Relaxed point defects in ScZr3N4 (Pm-3m)

Each is one defect in a periodic cell, named by the atoms that it adds and removes. Nearby atoms may have rearranged, and its site needn't be the most stable one. Unless it was free, the lattice is the bulk crystal's, which may come from another functional.

One interstitial N atom (N33Sc8Zr24), relaxed in r2SCAN with the lattice free:
65
Lattice="9.1791 0.0015 0.0015 0.0015 9.1791 -0.0015 0.0015 -0.0015 9.1791" pbc="T T T"
N 6.888 0.007 0.004
N 0.009 2.28 0.012
N 2.313 4.584 0.012
N 4.587 6.884 0.003
Zr 6.871 6.902 0.003
N 2.48 2.113 2.11
N 9 4.774 2.072
N 0.009 0.015 2.277
Zr 4.616 2.284 2.281
N 6.914 2.297 2.294
Zr 9.177 2.292 2.289
Zr 2.302 4.595 2.288
N 4.578 4.584 2.277
Zr 6.88 4.619 2.282
N 2.297 6.858 2.292
Zr 4.611 6.886 2.287
N 6.881 6.893 2.286
Zr 9.155 6.894 2.282
Zr 2.31 9.156 2.279
N 4.601 9.173 2.281
Zr 6.887 9.163 2.287
N 1.128 3.465 3.462
N 2.313 0.015 4.581
Zr 2.302 2.291 4.592
N 4.578 2.28 4.581
Zr 6.88 2.285 4.616
Sc 4.611 4.601 4.598
N 6.891 4.597 4.594
Sc 9.168 4.606 4.603
Zr 2.31 6.892 4.614
N 4.611 6.905 4.598
Zr 6.883 6.89 4.574
N 9.176 6.883 4.594
Sc 4.596 9.177 4.586
N 6.868 9.163 4.598
Sc 9.172 9.162 4.598
N 9 2.075 4.771
N 2.52 4.772 4.769
N 4.587 0.006 6.881
Zr 6.871 0.006 6.899
N 2.297 2.295 6.855
Zr 4.611 2.29 6.883
N 6.881 2.289 6.89
Zr 9.155 2.285 6.891
Zr 2.31 4.617 6.889
N 4.611 4.601 6.902
Zr 6.883 4.576 6.887
N 9.176 4.597 6.88
Zr 0.018 6.889 6.886
N 2.305 6.891 6.888
Zr 4.588 6.901 6.898
N 6.893 6.881 6.878
Zr 2.305 9.161 6.881
N 9.172 9.163 6.902
Zr 2.31 2.282 9.153
N 4.601 2.284 9.17
Zr 6.887 2.29 9.16
Sc 4.596 4.589 9.174
N 6.868 4.601 9.16
Sc 9.172 4.601 9.159
Zr 2.305 6.884 9.158
N 9.172 6.905 9.16
Sc 0.006 9.176 9.173
N 2.31 9.171 9.168
Sc 4.601 9.173 9.17
